Relaxed structures from a DFT study of interstitial H in amorphous InGaZnO4 of low density (5.53 g/cm³)

They can include metastable forms and reference structures, such as a clean host or a free molecule. Learned potentials proposed many of the starting structures, and made any amorphous part.

A periodic cell (24 Ga, 1 H, 24 In, 96 O and 24 Zn atoms, charge -1), relaxed in r2SCAN:
169
Lattice="13.1285 0 0 0 13.1285 0 0 0 13.1285" pbc="T T T"
O 5.101 1.887 0.034
O 1.484 11.948 0.036
Ga 11.551 0.311 0.104
Zn 6.169 3.577 0.161
O 1.379 7.508 0.381
Zn 13.054 10.697 0.361
O 11.133 11.599 0.38
In 5.749 9.973 0.541
Ga 6.082 0.346 0.727
Zn 1.436 0.715 0.651
O 0.378 4.095 0.668
O 2.965 5.138 0.711
Zn 9.616 10.106 0.672
In 9.992 6.575 0.778
O 6.062 7.992 0.844
O 3.511 9.69 0.791
O 10.638 8.571 1.028
O 5.859 5.195 1.192
O 7.839 10.603 1.19
O 5.261 11.908 1.162
O 12.801 0.986 1.271
Zn 9.316 3.004 1.308
O 10.633 4.518 1.268
Zn 0.358 6.056 1.253
In 3.225 11.659 1.388
Ga 2.114 8.716 1.534
Zn 4.154 1.844 2.018
Zn 12.887 2.669 1.997
O 0.526 9.8 1.982
O 2.755 0.485 2.106
Ga 4.2 5.068 2.067
Zn 12.044 8.605 2.295
O 6.026 1.181 2.376
O 8.714 6.43 2.367
In 6.649 6.87 2.542
O 12.772 6.826 2.803
O 3.951 3.478 2.949
O 9.598 2.751 3.135
O 4.594 6.454 3.228
In 7.799 10.668 3.244
O 2.396 8.322 3.273
Zn 10.86 4.254 3.395
O 12.724 3.667 3.496
O 3.085 11.168 3.452
O 7.333 8.681 3.611
Zn 2.089 0.069 3.943
O 6.014 11.557 3.918
Ga 6.117 0.301 3.99
Zn 1.371 10.174 3.964
O 11.005 8.213 4.135
In 9.243 6.944 4.299
Ga 3.639 7.583 4.328
O 7.862 0.379 4.503
O 9.337 10.955 4.543
O 1.826 1.861 4.611
Ga 8.926 1.906 4.58
O 7.173 6.215 4.586
Ga 12.662 7.355 4.553
Ga 4.462 10.77 4.585
O 4.603 0.979 4.845
Ga 0.623 3.207 4.942
O 10.398 5.325 4.908
In 3.638 3.016 4.996
O 0.522 8.823 5.045
O 4.739 8.965 4.956
O 1.079 11.93 4.952
O 2.007 4.361 5.402
Zn 10.245 9.514 5.372
O 10.268 0.981 5.482
Ga 6.999 4.692 5.518
O 7.87 3.039 5.584
In 6.734 8.574 5.614
Zn 9.164 12.489 5.689
O 5.228 4.238 5.815
O 13.004 6.233 5.978
O 3.096 6.904 6.005
O 8.792 8.115 6.043
O 4.305 11.548 6.238
O 12.515 3.275 6.29
Ga 1.629 5.815 6.408
Ga 4.221 0.437 6.603
Ga 1.215 12.297 6.741
In 11.339 5.01 6.755
Zn 0.359 9.351 6.8
O 11.483 9.784 6.803
O 7.009 10.404 6.803
In 11.544 1.605 6.948
O 3.864 2.346 7.183
O 7.69 4.984 7.226
O 12.689 12.984 7.265
O 2.587 0.162 7.407
O 6.249 7.618 7.421
H 7.474 0.764 7.55
Ga 8.177 3.094 7.523
O 5.769 0.115 7.628
O 10.052 3.389 7.646
Ga 5.119 3.649 7.579
Ga 5.632 11.388 7.562
Zn 11.506 11.556 7.63
O 9.521 11.783 7.576
O 8.364 1.149 7.7
In 4.341 6.986 7.735
O 1.326 10.725 7.724
In 8.275 6.896 7.788
O 10.505 6.685 7.858
Ga 8.344 10.436 8.107
O 1.601 5.737 8.284
O 6.51 2.869 8.456
O 4.477 5.083 8.547
In 11.105 8.654 8.524
O 0.11 8.476 8.603
Zn 2.616 1.641 8.718
Zn 2.906 10.219 8.739
O 0.875 2.462 8.765
O 3.04 8.211 8.769
O 8.986 8.846 8.815
Zn 9.416 0.143 8.968
O 11.166 1.19 9.03
O 11.958 4.855 8.964
O 4.721 10.759 9.065
Ga 1.456 7.37 9.174
Zn 5.892 1.25 9.38
O 11.622 10.657 9.414
O 7.318 11.047 9.476
In 10.72 3.147 9.679
In 0.736 4.289 9.66
Ga 10.643 6.014 9.696
O 8.71 6.15 9.745
Zn 0.329 10.143 9.823
In 13.048 1.102 10.107
Zn 5.901 9.572 10.071
O 4.078 2.46 10.231
O 8.735 2.756 10.277
O 1.841 0.428 10.354
O 11.016 7.656 10.531
O 2.032 10.522 10.509
In 4.258 4.608 10.55
Zn 5.212 12.303 10.572
O 6.666 8.051 10.822
O 9.427 12.758 10.836
O 0.858 6.986 10.867
In 8.74 8.061 10.932
O 12.502 3.015 11.037
O 2.157 4.534 11.201
O 10.385 4.754 11.15
In 8.243 4.643 11.262
In 11.034 11.205 11.32
O 4.146 6.545 11.382
Ga 2.165 12.082 11.392
O 6.154 4.673 11.543
In 7.824 11.514 11.491
O 12.294 12.947 11.579
O 5.9 10.732 11.73
Ga 3.797 1.495 11.779
Ga 12.534 7.767 11.79
O 9.279 9.984 11.769
In 8.725 1.459 11.885
O 12.602 9.628 11.87
O 3.828 12.775 11.937
Zn 2.461 6.713 12.161
In 6.005 6.709 12.357
O 8.424 6.534 12.455
In 11.728 4.159 12.637
O 7.519 0.061 12.797
O 2.377 2.106 12.834
Ga 2.008 3.881 12.938
O 11.986 6.387 12.921
O 8.053 3.204 13.012
O 10.414 1.754 13.109

A periodic cell (24 Ga, 1 H, 24 In, 96 O and 24 Zn atoms, charge -1), relaxed in HSE06:
169
Lattice="13.1285 0 0 0 13.1285 0 0 0 13.1285" pbc="T T T"
O 10.357 1.674 0.037
O 1.508 11.941 0.028
Ga 11.543 0.292 0.134
O 5.109 1.894 0.057
Zn 6.193 3.593 0.172
O 1.449 7.481 0.414
Zn 13.071 10.693 0.354
O 11.145 11.581 0.384
In 5.759 9.973 0.537
Zn 1.446 0.706 0.64
O 0.387 4.123 0.649
Ga 6.085 0.34 0.727
O 3.018 5.08 0.707
Zn 9.62 10.112 0.668
In 9.982 6.59 0.788
O 6.07 7.991 0.834
O 3.528 9.695 0.812
O 10.625 8.568 1.049
O 5.254 11.903 1.139
O 10.647 4.53 1.234
O 5.879 5.19 1.229
O 7.836 10.583 1.212
O 12.811 0.996 1.259
Zn 9.356 2.992 1.294
Zn 0.378 6.08 1.26
In 3.233 11.655 1.399
Ga 2.14 8.715 1.55
Zn 4.167 1.837 2.048
Zn 12.892 2.7 1.951
O 0.535 9.784 1.97
O 2.759 0.478 2.1
Ga 4.219 5.051 2.085
Zn 12.043 8.595 2.3
O 6.029 1.154 2.381
O 8.714 6.463 2.373
In 6.647 6.869 2.54
O 12.78 6.825 2.814
O 3.968 3.471 2.982
O 9.581 2.768 3.141
O 4.587 6.462 3.224
O 2.411 8.343 3.293
In 7.78 10.639 3.251
Zn 10.87 4.227 3.42
O 12.723 3.63 3.497
O 3.092 11.171 3.454
O 7.275 8.677 3.625
Zn 2.073 0.07 3.935
O 6.015 11.552 3.92
Ga 6.121 0.294 4
Zn 1.363 10.165 3.956
O 10.989 8.179 4.145
In 9.235 6.903 4.314
Ga 3.644 7.582 4.337
O 7.862 0.389 4.507
O 9.324 10.938 4.527
O 1.833 1.859 4.617
Ga 8.92 1.912 4.58
O 7.176 6.179 4.562
Ga 12.65 7.344 4.561
Ga 4.462 10.766 4.587
O 4.62 0.986 4.858
Ga 0.621 3.192 4.944
O 10.411 5.316 4.921
O 1.071 11.921 4.938
In 3.635 3.008 5.016
O 0.499 8.817 5.041
O 4.728 8.966 4.98
O 2.001 4.34 5.421
Zn 10.231 9.492 5.359
O 10.258 0.994 5.49
Ga 6.982 4.683 5.522
O 7.872 3.043 5.588
In 6.721 8.569 5.626
Zn 9.178 12.484 5.659
O 5.221 4.222 5.835
O 13.005 6.217 5.974
O 3.098 6.88 6.004
O 8.77 8.088 6.032
O 4.311 11.548 6.234
O 12.507 3.261 6.288
Ga 1.625 5.803 6.407
Ga 4.226 0.432 6.604
Ga 1.198 12.293 6.725
In 11.344 5.002 6.764
Zn 0.337 9.364 6.791
O 11.457 9.778 6.804
O 7.001 10.384 6.817
In 11.541 1.6 6.947
O 3.863 2.337 7.201
O 7.7 4.992 7.211
O 12.661 12.971 7.211
O 2.571 0.167 7.364
O 6.237 7.588 7.407
H 7.49 0.771 7.538
Ga 8.18 3.108 7.515
O 5.777 0.107 7.613
Ga 5.107 3.643 7.599
Ga 5.63 11.387 7.557
Zn 11.487 11.55 7.631
O 9.506 11.79 7.57
O 8.36 1.17 7.729
O 10.052 3.402 7.661
In 4.334 6.972 7.729
O 1.318 10.728 7.717
In 8.269 6.892 7.787
O 10.502 6.683 7.853
Ga 8.343 10.438 8.107
O 1.583 5.74 8.282
O 6.518 2.889 8.454
In 11.097 8.653 8.517
O 4.469 5.085 8.558
O 0.096 8.478 8.59
Zn 2.584 1.617 8.708
O 3.033 8.197 8.746
Zn 2.906 10.209 8.74
O 0.862 2.467 8.799
O 8.987 8.845 8.802
Zn 9.427 0.151 8.97
O 11.182 1.207 9.027
O 11.96 4.86 8.969
O 4.724 10.753 9.055
Ga 1.443 7.378 9.157
Zn 5.955 1.247 9.371
O 11.609 10.659 9.417
O 7.328 11.038 9.481
In 10.72 3.155 9.68
In 0.737 4.294 9.654
Ga 10.629 6.019 9.678
O 8.702 6.157 9.741
Zn 0.327 10.16 9.789
Zn 5.913 9.587 10.079
In 13.031 1.129 10.153
O 1.792 0.392 10.31
O 4.066 2.509 10.27
O 8.759 2.76 10.311
O 11.008 7.66 10.509
O 2.025 10.527 10.5
In 4.266 4.623 10.563
Zn 5.219 12.311 10.573
O 6.679 8.059 10.827
O 9.427 12.757 10.837
O 0.86 7.039 10.862
In 8.741 8.066 10.924
O 12.479 3.038 11.053
O 10.386 4.774 11.134
O 2.136 4.573 11.2
In 8.254 4.649 11.275
In 11.034 11.211 11.322
O 4.161 6.546 11.384
Ga 2.169 12.088 11.377
In 7.832 11.519 11.478
O 6.171 4.703 11.556
O 12.27 12.959 11.594
O 5.919 10.735 11.738
Ga 3.828 1.52 11.797
Ga 12.514 7.79 11.753
O 9.279 9.991 11.764
In 8.72 1.452 11.898
O 12.59 9.638 11.863
O 3.819 12.802 11.902
Zn 2.46 6.722 12.131
In 6.012 6.727 12.346
O 8.452 6.547 12.446
In 11.756 4.26 12.608
O 7.507 0.054 12.785
O 2.365 2.105 12.806
Ga 2.018 3.881 12.924
O 11.994 6.431 12.915
O 8.067 3.21 13.007

A periodic cell (24 Ga, 24 In, 96 O and 24 Zn atoms), relaxed in r2SCAN:
168
Lattice="13.1285 0 0 0 13.1285 0 0 0 13.1285" pbc="T T T"
O 10.371 1.647 0.117
Zn 6.139 3.508 0.128
Ga 11.574 0.277 0.196
O 1.28 7.546 0.321
Zn 0.009 10.687 0.358
O 11.192 11.553 0.431
In 5.737 9.924 0.524
Ga 5.947 0.329 0.581
Zn 1.456 0.668 0.616
O 0.385 4.093 0.74
Zn 9.593 10.113 0.719
O 2.903 5.205 0.813
In 9.999 6.572 0.842
O 3.517 9.574 0.846
O 6.14 7.978 0.878
O 10.616 8.585 1.041
O 5.147 11.866 0.957
O 5.853 5.169 1.152
O 7.823 10.7 1.188
O 12.857 0.943 1.334
Zn 9.302 3.005 1.335
O 10.615 4.511 1.291
Zn 0.42 6.059 1.341
In 3.188 11.538 1.484
Ga 2.104 8.621 1.581
Zn 4.082 1.856 1.892
Zn 12.89 2.651 2.033
O 0.55 9.794 2.011
O 2.756 0.406 2.123
Ga 4.221 5.082 2.089
O 5.939 1.101 2.273
Zn 12.006 8.631 2.316
O 8.744 6.432 2.452
In 6.698 6.896 2.598
O 12.633 6.807 2.799
O 3.983 3.452 2.914
O 9.587 2.778 3.156
O 2.294 7.795 3.162
O 4.712 6.391 3.297
In 7.789 10.731 3.267
Zn 10.846 4.275 3.433
O 3.001 10.881 3.443
O 12.698 3.662 3.523
O 7.351 8.742 3.628
O 5.922 11.557 3.837
Zn 1.926 0.216 3.865
Ga 6.06 0.308 3.93
Zn 1.185 10.304 3.977
O 11.018 8.299 4.187
Ga 3.634 7.514 4.307
In 9.297 6.982 4.372
O 7.789 0.409 4.512
Ga 12.679 7.384 4.537
Ga 4.426 10.697 4.541
O 1.841 1.947 4.597
Ga 8.896 1.916 4.574
O 9.271 11.03 4.627
O 7.198 6.312 4.673
O 4.634 0.987 4.915
O 4.734 8.912 4.938
O 1.007 12.06 4.862
In 3.676 3.056 4.971
Ga 0.622 3.267 4.965
O 10.453 5.37 4.956
O 0.566 8.848 5.016
O 2.033 4.404 5.385
Zn 10.196 9.583 5.428
O 10.237 1.02 5.495
O 7.913 3.111 5.576
Ga 7.018 4.755 5.565
In 6.745 8.532 5.621
O 5.244 4.291 5.832
Zn 9.105 12.568 5.796
O 13.028 6.308 6.002
O 3.1 6.921 6.02
O 8.799 8.165 6.105
O 4.196 11.534 6.167
O 12.559 3.318 6.347
Ga 1.639 5.831 6.415
Ga 4.068 0.422 6.608
Ga 1.125 12.342 6.682
In 11.392 5.086 6.81
Zn 0.285 9.323 6.796
O 11.456 9.803 6.854
O 6.97 10.43 6.858
In 11.507 1.664 6.973
O 3.881 2.358 7.138
O 7.789 5.055 7.23
O 12.599 12.992 7.19
O 2.434 0.252 7.404
Ga 8.305 3.161 7.477
O 6.234 7.666 7.477
O 1.357 10.726 7.54
Ga 5.451 11.213 7.47
Ga 5.135 3.646 7.588
O 10.153 3.469 7.674
In 4.339 6.951 7.716
Zn 11.465 11.578 7.674
O 9.487 11.807 7.663
O 8.528 1.228 7.77
O 10.513 6.782 7.927
In 8.275 6.967 7.86
O 5.29 13.01 7.99
Zn 6.75 0.977 8.254
O 6.598 2.889 8.323
O 1.607 5.73 8.289
Ga 8.199 10.613 8.257
O 4.503 5.077 8.559
O 0.108 8.528 8.643
In 11.04 8.745 8.614
Zn 2.805 10.122 8.614
Zn 2.651 1.822 8.666
O 3.051 8.152 8.83
O 0.887 2.508 8.872
O 8.867 9.016 8.949
Zn 9.514 0.208 9.049
O 11.988 4.924 9.018
O 4.722 10.393 8.983
O 11.271 1.239 9.1
Ga 1.419 7.358 9.169
O 11.64 10.701 9.471
O 7.202 11.656 9.481
In 10.76 3.185 9.722
In 0.747 4.352 9.75
Ga 10.668 6.068 9.75
O 8.736 6.178 9.788
Zn 0.31 10.089 9.965
Zn 5.551 9.091 10.135
In 13.105 1.174 10.25
O 3.949 2.57 10.157
O 8.791 2.741 10.338
Zn 5.27 11.866 10.271
O 2.069 10.599 10.392
In 4.26 4.63 10.567
O 11.014 7.71 10.599
O 1.93 0.603 10.656
O 6.65 7.811 10.816
O 0.821 6.933 10.853
O 9.479 12.727 10.918
In 8.717 8.033 11.016
O 12.52 3.069 11.123
O 10.398 4.78 11.182
O 2.162 4.576 11.304
In 8.259 4.626 11.29
Ga 2.349 12.083 11.346
O 4.151 6.558 11.445
In 11.047 11.23 11.378
O 6.163 4.621 11.535
In 7.825 11.45 11.524
O 4.126 12.785 11.477
Ga 3.651 1.498 11.598
O 5.963 10.444 11.625
O 12.344 12.957 11.663
O 9.279 9.965 11.807
In 8.765 1.431 11.935
Ga 12.582 7.756 11.87
O 12.671 9.632 11.879
Zn 2.431 6.677 12.179
O 7.286 0.093 12.509
O 8.43 6.497 12.524
In 6.009 6.598 12.467
In 11.754 4.24 12.687
O 2.439 2.116 12.948
O 8.039 3.159 13.037
Ga 2.023 3.887 13.027
O 11.976 6.398 12.977
O 5.019 1.871 13.051
O 1.654 11.915 13.109
